Relaxed structures from a DFT study of S on Si's site next to interstitial H in Si (Fd-3m)

They can include metastable forms and reference structures, such as a clean host or a free molecule. Learned potentials proposed many of the starting structures, and made any amorphous part.

A periodic cell (HSSi215, net moment 1 μB), relaxed in HSE06:
217
Lattice="16.3327 0 0 0 0 16.3327 0 -16.3327 0" pbc="T T T"
Si 0.682 -15.651 0.679
Si 6.12 -15.654 0.678
Si 11.564 -15.653 0.684
Si 3.401 -12.932 0.676
Si 8.845 -12.933 0.682
Si 14.29 -12.927 0.684
Si 0.678 -10.213 0.677
Si 6.125 -10.208 0.68
Si 11.567 -10.21 0.681
Si 3.399 -7.488 0.682
Si 8.849 -7.484 0.679
Si 14.288 -7.509 0.704
Si 0.68 -4.769 0.684
Si 6.123 -4.766 0.681
Si 11.572 -4.76 0.679
Si 3.406 -2.043 0.684
Si 8.824 -2.045 0.704
Si 14.288 -2.045 0.685
Si 4.764 -14.29 2.038
Si 10.208 -14.291 2.046
Si 15.653 -14.29 2.04
Si 2.043 -11.569 2.038
Si 7.486 -11.569 2.041
Si 12.93 -11.569 2.044
Si 4.764 -8.847 2.041
Si 10.207 -8.847 2.041
Si 2.042 -6.125 2.046
Si 7.486 -6.125 2.041
Si 12.929 -6.127 2.044
Si 4.764 -3.403 2.044
Si 10.206 -3.404 2.044
Si 15.653 -3.404 2.043
Si 2.042 -0.679 2.04
Si 12.929 -0.68 2.043
Si 15.654 -8.861 2.055
Si 7.472 -0.679 2.055
Si 3.405 -15.651 3.398
Si 8.85 -15.654 3.407
Si 14.292 -15.652 3.4
Si 0.682 -12.928 3.398
Si 6.126 -12.93 3.401
Si 11.569 -12.93 3.405
Si 3.402 -10.207 3.401
Si 8.847 -10.208 3.403
Si 14.29 -10.216 3.41
Si 0.678 -7.483 3.407
Si 6.125 -7.486 3.403
Si 11.567 -7.487 3.405
Si 3.403 -4.764 3.405
Si 8.846 -4.766 3.405
Si 14.291 -4.765 3.402
Si 0.681 -2.041 3.4
Si 6.117 -2.042 3.411
Si 11.568 -2.042 3.402
Si 2.048 -14.284 4.755
Si 7.49 -14.29 4.763
Si 12.934 -14.291 4.762
Si 4.766 -11.567 4.761
Si 10.209 -11.57 4.764
Si 15.656 -11.572 4.766
Si 2.043 -8.843 4.763
Si 7.486 -8.847 4.764
Si 12.93 -8.85 4.763
Si 4.763 -6.124 4.764
Si 10.205 -6.128 4.766
Si 15.651 -6.117 4.771
Si 2.042 -3.399 4.762
Si 7.483 -3.403 4.763
Si 12.927 -3.405 4.759
Si 4.761 -0.677 4.767
Si 10.215 -0.681 4.771
Si 15.654 -0.679 4.759
Si 6.129 -15.651 6.123
Si 0.688 -15.645 6.111
Si 11.587 -15.65 6.134
Si 3.405 -12.928 6.122
Si 8.851 -12.932 6.127
Si 14.288 -12.929 6.124
Si 0.682 -10.204 6.123
Si 6.126 -10.207 6.125
Si 11.569 -10.21 6.125
Si 3.401 -7.482 6.127
Si 8.845 -7.488 6.128
Si 14.29 -7.489 6.122
Si 6.123 -4.764 6.125
Si 11.568 -4.764 6.124
Si 0.683 -4.746 6.135
Si 3.404 -2.045 6.124
Si 8.844 -2.043 6.121
Si 14.29 -2.043 6.114
Si 4.773 -14.284 7.479
Si 10.216 -14.294 7.488
Si 15.676 -14.274 7.468
Si 2.048 -11.56 7.479
Si 7.49 -11.569 7.485
Si 12.934 -11.568 7.486
Si 10.208 -8.851 7.485
Si 4.764 -8.843 7.485
Si 15.653 -8.845 7.485
Si 2.039 -6.116 7.488
Si 7.482 -6.125 7.485
Si 12.928 -6.131 7.48
Si 4.765 -3.399 7.486
Si 10.201 -3.405 7.48
Si 15.642 -3.383 7.496
Si 2.059 -0.657 7.468
Si 7.488 -0.679 7.485
Si 12.949 -0.691 7.495
Si 8.849 -15.651 8.846
Si 3.417 -15.645 8.84
Si 14.302 -15.615 8.809
Si 0.688 -12.916 8.84
Si 6.129 -12.928 8.846
Si 11.587 -12.94 8.844
Si 3.405 -10.204 8.846
Si 8.85 -10.213 8.849
Si 14.292 -10.205 8.846
Si 0.682 -7.484 8.846
Si 6.12 -7.483 8.849
Si 11.564 -7.49 8.847
Si 8.843 -4.769 8.847
Si 14.299 -4.776 8.834
Si 3.393 -4.746 8.844
Si 0.717 -2.029 8.811
Si 6.128 -2.041 8.846
Si 11.556 -2.034 8.834
Si 12.872 -3.461 10.139
S 15.756 -0.577 10.104
Si 2.059 -14.274 10.184
Si 7.488 -14.29 10.207
Si 12.949 -14.301 10.218
Si 4.761 -11.572 10.204
Si 10.215 -11.577 10.209
Si 15.654 -11.564 10.206
Si 7.472 -8.861 10.206
Si 2.042 -8.845 10.207
Si 12.929 -8.848 10.207
Si 10.173 -6.16 10.208
Si 4.756 -6.117 10.209
Si 15.65 -6.131 10.21
Si 2.032 -3.383 10.218
Si 7.485 -3.404 10.207
Si 4.769 -0.679 10.206
Si 10.202 -0.682 10.21
Si 11.534 -4.799 11.544
Si 6.128 -15.652 11.569
Si 0.718 -15.616 11.557
Si 11.557 -15.639 11.561
Si 3.404 -12.929 11.572
Si 8.844 -12.927 11.57
Si 14.29 -12.92 11.57
Si 0.681 -10.205 11.569
Si 6.117 -10.216 11.57
Si 11.568 -10.208 11.569
Si 3.406 -7.489 11.57
Si 8.824 -7.509 11.573
Si 14.287 -7.491 11.573
Si 0.694 -4.776 11.561
Si 6.125 -4.765 11.569
Si 3.414 -2.043 11.57
Si 8.842 -2.045 11.573
Si 13.861 -2.472 12
Si 4.765 -14.291 12.926
Si 10.201 -14.285 12.932
Si 15.642 -14.301 12.911
Si 2.042 -11.568 12.926
Si 7.483 -11.569 12.93
Si 12.927 -11.564 12.933
Si 4.764 -8.85 12.93
Si 10.206 -8.85 12.932
Si 15.653 -8.848 12.931
Si 2.048 -6.131 12.932
Si 7.483 -6.127 12.932
Si 12.934 -6.121 12.927
Si 4.769 -3.406 12.933
Si 10.212 -3.399 12.927
H 12.982 -3.35 12.878
Si 2.032 -0.691 12.911
Si 7.485 -0.68 12.931
Si 15.722 -3.461 12.988
Si 12.872 -0.611 12.988
Si 8.843 -15.653 14.296
Si 3.393 -15.65 14.273
Si 14.299 -15.639 14.304
Si 0.683 -12.94 14.273
Si 6.123 -12.93 14.291
Si 11.568 -12.929 14.292
Si 3.403 -10.21 14.291
Si 8.846 -10.21 14.293
Si 14.291 -10.208 14.292
Si 0.68 -7.49 14.296
Si 6.123 -7.487 14.293
Si 11.572 -7.485 14.288
Si 3.404 -4.764 14.292
Si 8.848 -4.76 14.288
Si 14.316 -4.799 14.326
Si 0.694 -2.034 14.304
Si 6.125 -2.042 14.292
Si 11.534 -2.017 14.326
Si 2.039 -14.294 15.644
Si 15.651 -11.577 15.645
Si 10.211 -6.122 15.649
Si 12.934 -3.399 15.648
Si 4.756 -0.681 15.645
Si 7.482 -14.291 15.652
Si 12.928 -14.285 15.659
Si 4.763 -11.57 15.651
Si 10.205 -11.572 15.655
Si 2.042 -8.851 15.652
Si 7.486 -8.847 15.653
Si 12.929 -8.85 15.654
Si 15.653 -6.16 15.687
Si 4.761 -6.128 15.655
Si 2.048 -3.405 15.659
Si 7.483 -3.404 15.654
Si 10.173 -0.68 15.687
Si 15.65 -0.682 15.658

A periodic cell (HSSi215, charge +1), relaxed in HSE06:
217
Lattice="16.3327 0 0 0 0 16.3327 0 -16.3327 0" pbc="T T T"
Si 0.671 -15.662 0.651
Si 6.105 -15.66 0.696
Si 11.562 -15.654 0.676
Si 3.401 -12.932 0.661
Si 8.849 -12.928 0.679
Si 14.287 -12.925 0.677
Si 0.673 -10.228 0.696
Si 6.127 -10.206 0.68
Si 11.57 -10.207 0.68
Si 3.405 -7.483 0.679
Si 8.849 -7.484 0.684
Si 14.291 -7.49 0.68
Si 0.679 -4.771 0.676
Si 6.126 -4.763 0.68
Si 11.566 -4.767 0.68
Si 3.407 -2.045 0.677
Si 8.843 -2.042 0.68
Si 14.285 -2.048 0.674
Si 10.205 -14.292 2.04
Si 15.628 -14.331 2.017
Si 7.493 -11.565 2.036
Si 12.927 -11.573 2.041
Si 15.654 -8.85 2.044
Si 4.768 -8.839 2.036
Si 10.211 -8.848 2.041
Si 2.041 -6.128 2.04
Si 7.485 -6.121 2.041
Si 12.928 -6.13 2.04
Si 4.76 -3.406 2.041
Si 10.202 -3.405 2.04
Si 15.64 -3.419 2.029
Si 2.002 -0.705 2.017
Si 7.483 -0.678 2.044
Si 12.914 -0.693 2.029
Si 4.739 -14.27 2.055
Si 2.063 -11.593 2.055
Si 3.361 -15.685 3.37
Si 8.846 -15.652 3.403
Si 14.262 -15.662 3.393
Si 0.648 -12.972 3.37
Si 6.14 -12.933 3.394
Si 11.563 -12.929 3.4
Si 3.399 -10.193 3.394
Si 8.851 -10.201 3.404
Si 14.306 -10.228 3.395
Si 0.681 -7.487 3.403
Si 6.131 -7.482 3.404
Si 11.575 -7.493 3.404
Si 3.403 -4.77 3.4
Si 8.84 -4.757 3.404
Si 14.287 -4.771 3.401
Si 0.67 -2.071 3.393
Si 6.105 -2.026 3.395
Si 11.562 -2.046 3.402
S 1.954 -14.379 4.676
Si 4.829 -11.504 4.7
Si 15.627 -0.705 4.724
Si 7.494 -14.288 4.767
Si 12.917 -14.294 4.761
Si 10.208 -11.567 4.763
Si 15.665 -11.594 4.785
Si 12.943 -8.859 4.767
Si 2.045 -8.839 4.767
Si 7.524 -8.808 4.765
Si 4.766 -6.125 4.763
Si 10.223 -6.11 4.763
Si 15.65 -6.128 4.763
Si 2.038 -3.415 4.761
Si 7.474 -3.39 4.767
Si 12.933 -3.4 4.758
Si 4.739 -0.667 4.785
Si 10.205 -0.683 4.763
Si 0.648 -15.685 6.083
Si 6.14 -15.661 6.122
Si 11.563 -15.655 6.126
Si 8.852 -12.925 6.13
Si 14.272 -12.932 6.123
Si 0.672 -10.193 6.122
Si 6.166 -10.166 6.105
Si 11.569 -10.207 6.125
Si 3.407 -7.48 6.13
Si 8.872 -7.46 6.13
Si 14.289 -7.483 6.127
Si 0.678 -4.77 6.126
Si 6.126 -4.764 6.125
Si 11.578 -4.754 6.126
Si 3.401 -2.061 6.123
Si 8.849 -2.044 6.127
Si 14.287 -2.045 6.13
Si 3.84 -12.493 6.562
H 4.717 -11.616 7.439
Si 10.208 -14.292 7.488
Si 15.665 -14.27 7.462
Si 7.485 -11.57 7.485
Si 12.925 -11.563 7.492
Si 4.762 -8.847 7.485
Si 10.212 -8.843 7.489
Si 15.646 -8.839 7.49
Si 2.041 -6.125 7.488
Si 7.489 -6.121 7.489
Si 12.929 -6.122 7.486
Si 4.769 -3.408 7.492
Si 10.21 -3.403 7.486
Si 15.651 -3.406 7.482
Si 2.063 -0.667 7.462
Si 7.493 -0.687 7.49
Si 12.927 -0.681 7.482
Si 4.829 -14.354 7.551
Si 1.978 -11.504 7.551
Si 14.306 -15.66 8.827
Si 11.569 -12.93 8.848
Si 8.848 -10.21 8.845
Si 14.291 -10.206 8.849
Si 6.123 -7.485 8.845
Si 3.403 -4.764 8.848
Si 14.29 -4.763 8.848
Si 0.673 -2.026 8.827
Si 6.127 -2.042 8.849
Si 11.57 -2.043 8.848
Si 3.399 -15.66 8.862
Si 8.851 -15.651 8.854
Si 6.166 -12.95 8.889
Si 0.672 -12.933 8.862
Si 3.383 -10.166 8.889
Si 0.682 -7.482 8.854
Si 11.572 -7.484 8.85
Si 8.849 -4.761 8.85
Si 2.045 -14.288 10.216
Si 7.524 -14.29 10.247
Si 12.943 -14.288 10.196
Si 4.762 -11.57 10.207
Si 10.212 -11.566 10.212
Si 15.646 -11.565 10.216
Si 2.042 -8.808 10.247
Si 7.484 -8.848 10.207
Si 12.933 -8.843 10.212
Si 4.767 -6.121 10.212
Si 10.208 -6.125 10.209
Si 15.651 -6.121 10.207
Si 2.045 -3.39 10.196
Si 7.49 -3.4 10.212
Si 12.929 -3.404 10.207
Si 4.768 -0.687 10.216
Si 10.211 -0.681 10.207
Si 15.654 -0.678 10.205
Si 0.681 -15.652 11.568
Si 6.131 -15.651 11.573
Si 11.575 -15.651 11.562
Si 3.407 -12.925 11.575
Si 8.872 -12.925 11.595
Si 14.289 -12.928 11.572
Si 0.682 -10.201 11.573
Si 6.123 -10.21 11.57
Si 11.572 -10.205 11.571
Si 3.408 -7.46 11.595
Si 8.846 -7.487 11.568
Si 14.295 -7.484 11.571
Si 0.682 -4.757 11.562
Si 6.128 -4.761 11.571
Si 11.568 -4.764 11.569
Si 3.405 -2.044 11.572
Si 8.849 -2.038 11.571
Si 14.291 -2.042 11.565
Si 4.766 -14.292 12.93
Si 10.223 -14.292 12.946
Si 15.65 -14.292 12.927
Si 2.041 -11.567 12.93
Si 7.489 -11.566 12.934
Si 12.929 -11.569 12.933
Si 4.767 -8.843 12.934
Si 10.208 -8.846 12.93
Si 15.651 -8.848 12.934
Si 2.041 -6.109 12.946
Si 7.487 -6.125 12.93
Si 12.929 -6.126 12.929
Si 4.764 -3.403 12.933
Si 10.207 -3.404 12.929
Si 15.65 -3.405 12.925
Si 2.041 -0.683 12.927
Si 7.485 -0.681 12.934
Si 12.928 -0.682 12.925
Si 3.403 -15.655 14.285
Si 8.84 -15.651 14.298
Si 14.287 -15.654 14.284
Si 0.678 -12.929 14.285
Si 6.126 -12.93 14.291
Si 11.578 -12.929 14.301
Si 3.403 -10.207 14.291
Si 8.849 -10.205 14.294
Si 14.29 -10.207 14.292
Si 0.682 -7.493 14.298
Si 6.128 -7.484 14.294
Si 11.568 -7.486 14.291
Si 3.404 -4.754 14.301
Si 8.847 -4.764 14.291
Si 14.29 -4.767 14.288
Si 0.679 -2.046 14.284
Si 6.126 -2.043 14.292
Si 11.566 -2.042 14.288
Si 2.038 -14.294 15.64
Si 4.769 -11.563 15.647
Si 15.651 -11.573 15.649
Si 15.65 -6.13 15.65
Si 12.925 -3.408 15.647
Si 4.76 -0.681 15.649
Si 10.202 -0.682 15.65
Si 15.64 -0.693 15.636
Si 7.474 -14.288 15.665
Si 12.933 -14.297 15.655
Si 10.21 -11.569 15.652
Si 2.045 -8.859 15.665
Si 7.49 -8.843 15.655
Si 12.929 -8.848 15.651
Si 4.764 -6.122 15.652
Si 10.207 -6.126 15.651
Si 2.035 -3.4 15.655
Si 7.485 -3.404 15.651

A periodic cell (HSSi215, charge +1), relaxed in HSE06:
217
Lattice="16.3327 0 0 0 0 16.3327 0 -16.3327 0" pbc="T T T"
Si 0.681 -15.653 0.679
Si 6.118 -15.654 0.673
Si 11.563 -15.654 0.684
Si 3.403 -12.93 0.676
Si 8.845 -12.934 0.682
Si 14.289 -12.928 0.683
Si 0.679 -10.215 0.673
Si 6.126 -10.208 0.68
Si 11.566 -10.211 0.682
Si 3.399 -7.488 0.682
Si 8.848 -7.485 0.679
Si 14.286 -7.512 0.706
Si 0.679 -4.771 0.684
Si 6.122 -4.767 0.682
Si 11.571 -4.762 0.681
Si 3.405 -2.044 0.683
Si 8.822 -2.047 0.706
Si 14.287 -2.047 0.686
Si 4.766 -14.29 2.036
Si 10.209 -14.291 2.045
Si 15.653 -14.289 2.038
Si 2.044 -11.567 2.036
Si 7.487 -11.568 2.04
Si 12.93 -11.569 2.044
Si 4.765 -8.846 2.04
Si 10.207 -8.847 2.041
Si 2.042 -6.124 2.045
Si 7.486 -6.126 2.041
Si 12.927 -6.129 2.045
Si 4.765 -3.403 2.044
Si 10.205 -3.406 2.045
Si 15.653 -3.405 2.041
Si 2.044 -0.68 2.038
Si 12.928 -0.68 2.041
Si 15.653 -8.863 2.057
Si 7.471 -0.68 2.056
Si 3.407 -15.651 3.395
Si 8.854 -15.654 3.409
Si 14.291 -15.65 3.396
Si 0.682 -12.926 3.395
Si 6.128 -12.93 3.399
Si 11.568 -12.929 3.403
Si 3.403 -10.205 3.399
Si 8.847 -10.208 3.402
Si 14.29 -10.218 3.412
Si 0.679 -7.479 3.409
Si 6.126 -7.486 3.402
Si 11.566 -7.488 3.405
Si 3.404 -4.765 3.403
Si 8.845 -4.767 3.405
Si 14.291 -4.765 3.402
Si 0.683 -2.043 3.396
Si 6.116 -2.043 3.412
Si 11.568 -2.042 3.402
Si 2.054 -14.279 4.747
Si 7.492 -14.29 4.761
Si 12.934 -14.291 4.76
Si 4.769 -11.564 4.758
Si 10.209 -11.568 4.762
Si 15.658 -11.572 4.766
Si 2.044 -8.842 4.761
Si 7.487 -8.846 4.762
Si 12.93 -8.85 4.763
Si 4.765 -6.124 4.762
Si 10.204 -6.129 4.766
Si 15.649 -6.113 4.776
Si 2.043 -3.399 4.76
Si 7.483 -3.403 4.763
Si 12.925 -3.409 4.758
Si 4.761 -0.675 4.766
Si 10.22 -0.684 4.776
Si 15.656 -0.678 4.751
Si 6.132 -15.651 6.12
Si 0.691 -15.643 6.095
Si 11.589 -15.645 6.14
Si 3.409 -12.924 6.118
Si 8.851 -12.93 6.124
Si 14.287 -12.927 6.121
Si 0.682 -10.201 6.12
Si 6.128 -10.205 6.124
Si 11.568 -10.209 6.123
Si 3.403 -7.482 6.124
Si 8.845 -7.488 6.128
Si 14.289 -7.489 6.122
Si 6.124 -4.765 6.123
Si 11.567 -4.766 6.124
Si 0.688 -4.744 6.14
Si 3.407 -2.047 6.121
Si 8.844 -2.044 6.122
Si 14.293 -2.04 6.105
Si 4.78 -14.279 7.473
Si 10.211 -14.294 7.488
Si 15.692 -14.267 7.461
Si 2.054 -11.553 7.473
Si 7.492 -11.567 7.484
Si 12.934 -11.566 7.485
Si 10.209 -8.851 7.485
Si 4.766 -8.842 7.484
Si 15.653 -8.844 7.483
Si 2.039 -6.122 7.488
Si 7.483 -6.124 7.485
Si 12.926 -6.133 7.479
Si 4.767 -3.399 7.485
Si 10.201 -3.407 7.479
Si 15.631 -3.378 7.499
Si 7.489 -0.68 7.483
Si 12.955 -0.702 7.499
Si 2.066 -0.641 7.461
Si 8.848 -15.653 8.847
Si 3.432 -15.643 8.837
Si 14.333 -15.62 8.814
Si 0.691 -12.901 8.837
Si 6.132 -12.926 8.845
Si 11.589 -12.946 8.839
Si 3.407 -10.201 8.845
Si 8.854 -10.215 8.848
Si 14.291 -10.202 8.844
Si 0.68 -7.485 8.847
Si 6.118 -7.479 8.848
Si 11.563 -7.49 8.848
Si 8.843 -4.77 8.848
Si 14.294 -4.779 8.838
Si 3.387 -4.744 8.839
Si 0.713 -2 8.814
Si 6.131 -2.043 8.844
Si 11.554 -2.039 8.838
Si 12.865 -3.468 10.144
S 15.74 -0.593 10.12
Si 2.066 -14.267 10.168
Si 7.489 -14.289 10.207
Si 12.955 -14.305 10.229
Si 4.761 -11.572 10.201
Si 10.22 -11.582 10.211
Si 15.656 -11.557 10.204
Si 7.471 -8.863 10.207
Si 2.044 -8.844 10.207
Si 12.928 -8.847 10.207
Si 10.17 -6.164 10.208
Si 4.751 -6.113 10.211
Si 15.649 -6.133 10.211
Si 2.029 -3.378 10.229
Si 7.486 -3.405 10.207
Si 4.777 -0.678 10.204
Si 10.2 -0.684 10.211
Si 0.713 -15.62 11.527
Si 11.528 -4.805 11.549
Si 6.131 -15.65 11.569
Si 11.554 -15.644 11.565
Si 3.407 -12.927 11.573
Si 8.844 -12.928 11.571
Si 14.293 -12.911 11.567
Si 0.683 -10.202 11.569
Si 6.115 -10.218 11.57
Si 11.568 -10.208 11.569
Si 3.405 -7.489 11.571
Si 8.822 -7.512 11.574
Si 14.287 -7.492 11.573
Si 0.689 -4.779 11.565
Si 6.125 -4.765 11.569
Si 3.422 -2.04 11.567
Si 8.842 -2.047 11.573
Si 13.855 -2.479 12.005
Si 4.767 -14.291 12.926
Si 10.201 -14.285 12.934
Si 15.631 -14.305 12.905
Si 2.043 -11.566 12.926
Si 7.483 -11.569 12.93
Si 12.925 -11.564 12.935
Si 10.205 -8.851 12.933
Si 4.765 -8.85 12.93
Si 15.653 -8.847 12.932
Si 2.048 -6.133 12.934
Si 7.482 -6.129 12.933
Si 12.932 -6.124 12.928
Si 4.769 -3.409 12.935
Si 10.209 -3.402 12.928
H 12.978 -3.355 12.882
Si 2.029 -0.702 12.905
Si 7.486 -0.68 12.932
Si 15.716 -3.468 12.995
Si 12.865 -0.618 12.995
Si 8.843 -15.654 14.297
Si 3.388 -15.645 14.271
Si 14.295 -15.644 14.306
Si 0.688 -12.946 14.271
Si 6.124 -12.929 14.292
Si 11.567 -12.93 14.293
Si 3.404 -10.209 14.292
Si 8.845 -10.211 14.294
Si 14.291 -10.208 14.292
Si 0.679 -7.49 14.297
Si 6.122 -7.488 14.294
Si 11.571 -7.487 14.289
Si 3.403 -4.766 14.293
Si 8.846 -4.762 14.289
Si 14.311 -4.805 14.332
Si 0.689 -2.039 14.306
Si 6.125 -2.042 14.292
Si 11.528 -2.022 14.332
Si 2.039 -14.294 15.649
Si 15.649 -11.582 15.64
Si 4.751 -0.684 15.64
Si 7.483 -14.291 15.651
Si 12.926 -14.285 15.659
Si 4.765 -11.568 15.651
Si 10.204 -11.572 15.656
Si 2.042 -8.851 15.651
Si 12.927 -8.851 15.655
Si 7.486 -8.847 15.653
Si 15.652 -6.164 15.69
Si 4.761 -6.129 15.656
Si 10.21 -6.124 15.65
Si 2.048 -3.407 15.659
Si 7.482 -3.406 15.655
Si 12.932 -3.401 15.651
Si 10.17 -0.682 15.69
Si 15.649 -0.684 15.66
